Relaxed surfaces of ZnSrF4 (I41/a)

Miller indices refer to the conventional cell with roughly a = 5.5 Å, c = 11.6 Å. A slab's termination, or an adsorbate's site, needn't be the most stable one. Unless it was free, the lattice is the bulk crystal's, which may come from another functional.

A (123) slab (40 F, 10 Sr and 10 Zn atoms), relaxed in r2SCAN:
60
Lattice="6.9767 0 0 -2.1235 11.9851 0 0 0 26.5379" pbc="T T F"
F 0.587 10.017 7.913
F 2.382 1.288 8.151
F 4.624 11.357 8.194
Sr 2.052 11.634 8.719
Zn 0.682 0.943 8.857
F 5.793 1.611 9.062
Sr -1.264 9.441 9.177
F 3.125 9.485 9.44
F 4.59 7.259 9.712
F 0.282 5.21 9.867
F -0.185 11.535 10.197
F 0.95 2.012 10.548
Zn 5.646 5.87 10.534
Zn 2.516 8.062 10.458
F 0.536 8.253 10.495
F 4.509 4.29 10.642
Sr 2.105 4.093 11.059
F 2.753 11.816 11.132
Sr 5.608 2.236 11.429
F 2.555 6.433 11.42
F 5.108 9.775 11.584
Zn 1.989 0.475 11.92
F 3.205 1.973 11.944
F 5.532 6.622 12.328
F 0.077 4.087 12.398
F 2.51 8.923 12.384
Zn 3.611 10.642 12.403
F 0.171 0.601 12.662
Sr -0.091 8.646 12.845
F 0.466 11.033 13.104
F 2.87 4.392 13.434
Sr 3.427 6.779 13.692
F 5.288 2.838 13.876
Zn -0.275 4.783 14.135
F 3.258 11.338 14.14
F 0.825 6.501 14.154
F 4.781 8.803 14.21
F 2.254 1.467 14.594
Zn 3.47 2.964 14.618
F 5.205 5.649 14.954
Sr -0.148 1.204 15.109
F 0.781 8.991 15.118
F 0.583 3.608 15.406
Sr 1.231 11.332 15.479
F -1.174 11.135 15.896
F 4.509 1.428 15.99
F 2.799 7.172 16.043
Zn 4.666 9.555 16.004
Zn 0.819 7.363 16.08
F 3.521 3.89 16.341
F 3.054 10.214 16.671
F -1.255 8.165 16.826
F 0.21 5.94 17.098
Sr 4.599 5.984 17.36
F 6.643 1.829 17.476
Zn 4.777 2.496 17.681
Sr 1.283 3.79 17.819
F 5.689 4.067 18.343
F 3.077 2.151 18.387
F 2.749 5.408 18.625
